Relaxed structures from a DFT study of these cases:
- solid Ba(C2H12B2N)2(dme) (C2H12B2N has SMILES [BH3-][N+]([BH3-])(C)C); molecules joined by long bonds, 4 formula units per primitive cell
- gaseous Ba(C2H12B2N)2(dme) (C2H12B2N has SMILES [BH3-][N+]([BH3-])(C)C); 4 formula units per primitive cell

They can include metastable forms, forms that only their symmetry keeps from distorting, and reference structures, such as a clean host or a free molecule. Many lattices were held, and may come from another functional.

The crystal (BaB4C8H34N2O2), relaxed in rev-vdW-DF2 with the lattice free:
{"group": "P2_1/c", "cell": {"a": 10.177, "b": 17.208, "c": 10.557, "beta": 105.47}, "sites": [["B", "4e", 0.0618, 0.1047, 0.054], ["B", "4e", 0.2007, 0.5561, 0.217], ["B", "4e", 0.2965, 0.1107, 0.2303], ["B", "4e", 0.3986, 0.041, 0.8146], ["Ba", "4e", 0.2639, 0.5363, 0.5326], ["C", "4e", 0.0848, 0.1677, 0.2726], ["C", "4e", 0.121, 0.618, 0.7976], ["C", "4e", 0.1847, 0.2309, 0.1179], ["C", "4e", 0.225, 0.0675, 0.6001], ["C", "4e", 0.2336, 0.7163, 0.7084], ["C", "4e", 0.3596, 0.7333, 0.6642], ["C", "4e", 0.391, 0.5331, 0.1093], ["C", "4e", 0.4694, 0.7119, 0.4961], ["H", "4e", 0.0125, 0.6978, 0.2697], ["H", "4e", 0.0215, 0.6375, 0.7348], ["H", "4e", 0.043, 0.0406, 0.0979], ["H", "4e", 0.0477, 0.6387, 0.4877], ["H", "4e", 0.0631, 0.1118, 0.3122], ["H", "4e", 0.0885, 0.2376, 0.5756], ["H", "4e", 0.1179, 0.0986, 0.9646], ["H", "4e", 0.1186, 0.5546, 0.8104], ["H", "4e", 0.125, 0.5204, 0.2704], ["H", "4e", 0.1338, 0.5864, 0.115], ["H", "4e", 0.1408, 0.7334, 0.6317], ["H", "4e", 0.1425, 0.6467, 0.8947], ["H", "4e", 0.1498, 0.2031, 0.3519], ["H", "4e", 0.1565, 0.0418, 0.5112], ["H", "4e", 0.1637, 0.098, 0.6559], ["H", "4e", 0.2374, 0.7497, 0.2982], ["H", "4e", 0.238, 0.2219, 0.0412], ["H", "4e", 0.2499, 0.2345, 0.6983], ["H", "4e", 0.2667, 0.6059, 0.2917], ["H", "4e", 0.2722, 0.0459, 0.2689], ["H", "4e", 0.2948, 0.1088, 0.5713], ["H", "4e", 0.3271, 0.5569, 0.0163], ["H", "4e", 0.3276, 0.0773, 0.8721], ["H", "4e", 0.3566, 0.1051, 0.1436], ["H", "4e", 0.3643, 0.1492, 0.3222], ["H", "4e", 0.3658, 0.7034, 0.1492], ["H", "4e", 0.4355, 0.1979, 0.9287], ["H", "4e", 0.4496, 0.58, 0.1689], ["H", "4e", 0.4525, 0.7144, 0.739], ["H", "4e", 0.4579, 0.5132, 0.3835], ["H", "4e", 0.4629, 0.0096, 0.5882], ["H", "4e", 0.4631, 0.6765, 0.4081], ["H", "4e", 0.4686, 0.7255, 0.972], ["H", "4e", 0.4826, 0.0851, 0.7877], ["N", "4e", 0.1559, 0.1544, 0.1688], ["N", "4e", 0.3043, 0.0051, 0.6838], ["O", "4e", 0.2278, 0.6346, 0.7358], ["O", "4e", 0.353, 0.6931, 0.5431]]}

A free molecule (4 B, 1 Ba, 8 C, 34 H, 2 N and 2 O atoms), relaxed in rev-vdW-DF2:
51
pbc="F F F"
H 1.711 -1.485 2.578
H 0.682 -1.562 4.047
H 0.288 -2.584 2.606
H -2.981 1.508 -0.786
H -4.026 1.622 0.669
H -2.524 2.624 0.547
H -1.935 -1.504 2.458
H -1.502 -0.571 3.936
H -3.209 0.655 2.71
H -1.66 1.568 2.613
H 1.721 5.088 -1.243
H 3.323 4.265 -1.363
H 1.906 3.61 -2.24
H 2.081 3.342 1.948
H 3.424 4.111 1.045
H 1.823 4.934 1.166
H 1.44 -3.67 -2.478
H 0.134 -4.326 -3.514
H 0.542 -5.128 -1.95
H -2.567 -3.334 -1.263
H -2.169 -4.134 -2.815
H -1.763 -4.935 -1.251
H 0.031 2.402 0.893
H -0.075 2.536 -1.135
H -0.239 4.185 0
H 2.311 1.322 -1.319
H 3.87 2.087 -0.307
H 2.389 1.188 0.713
H -1.478 -1.204 -1.998
H 0.464 -1.372 -2.595
H -1.016 -2.138 -3.718
H -0.881 -2.387 0.307
H 0.029 -4.181 0.296
H 1.066 -2.554 -0.262
O -0.091 -0.53 2.402
O -2.23 0.571 0.872
C 0.684 -1.612 2.945
C -2.986 1.653 0.302
C -1.46 -0.576 2.83
C -2.18 0.641 2.304
C 2.233 4.116 -1.323
C 2.334 3.963 1.079
C 0.46 -4.164 -2.476
C -1.838 -3.972 -1.778
N 1.884 3.267 -0.155
N -0.517 -3.292 -1.774
B 0.3 3.095 -0.094
B 2.671 1.88 -0.275
B -0.647 -1.916 -2.579
B -0.047 -3.099 -0.262
Ba 0.223 -0.004 -0.314

A free molecule (4 B, 1 Ba, 8 C, 34 H, 2 N and 2 O atoms), relaxed in rev-vdW-DF2:
51
pbc="F F F"
H -0.499 -2.478 2.31
H 0.37 -2.084 3.83
H -1.074 -1.115 3.332
H 1.631 2.961 -0.547
H 2.649 3.371 0.873
H 3.092 1.975 -0.19
H 0.313 0.935 3.307
H 1.688 -0.078 3.877
H 2.577 1.897 2.765
H 2.937 0.451 1.754
H 1.616 -1.134 -4.239
H 3.38 -1.429 -4.128
H 2.234 -2.814 -4.28
H 4.313 -2.414 -2.129
H 3.236 -2.855 -0.766
H 3.171 -3.801 -2.286
H -5.356 1.483 -0.583
H -5.408 0.564 0.97
H -4.648 -0.159 -0.483
H -2.779 3.05 1.479
H -4.285 3.326 0.55
H -4.331 2.406 2.102
H 2.445 -0.506 -0.536
H 1.661 0.346 -2.21
H 3.632 -0.024 -2.087
H -0.031 -1.717 -2.448
H 0.709 -3.585 -2.483
H 0.756 -2.548 -0.761
H -1.596 2.19 -0.548
H -2.506 0.635 -1.503
H -3.308 2.477 -1.563
H -1.672 0.836 1.74
H -3.426 0.112 2.408
H -2.566 -0.732 0.8
O 0.67 -0.8 2.208
O 1.418 1.691 1.045
C -0.186 -1.663 2.975
C 2.259 2.547 0.252
C 1.161 0.303 2.981
C 2.129 1.1 2.142
C 2.386 -1.812 -3.851
C 3.318 -2.798 -1.86
C -4.817 0.776 0.066
C -3.745 2.615 1.194
N 2.269 -1.877 -2.371
N -3.502 1.351 0.451
B 2.525 -0.424 -1.766
B 0.834 -2.477 -1.995
B -2.68 1.69 -0.879
B -2.75 0.328 1.416
Ba -0.215 -0.092 -0.335
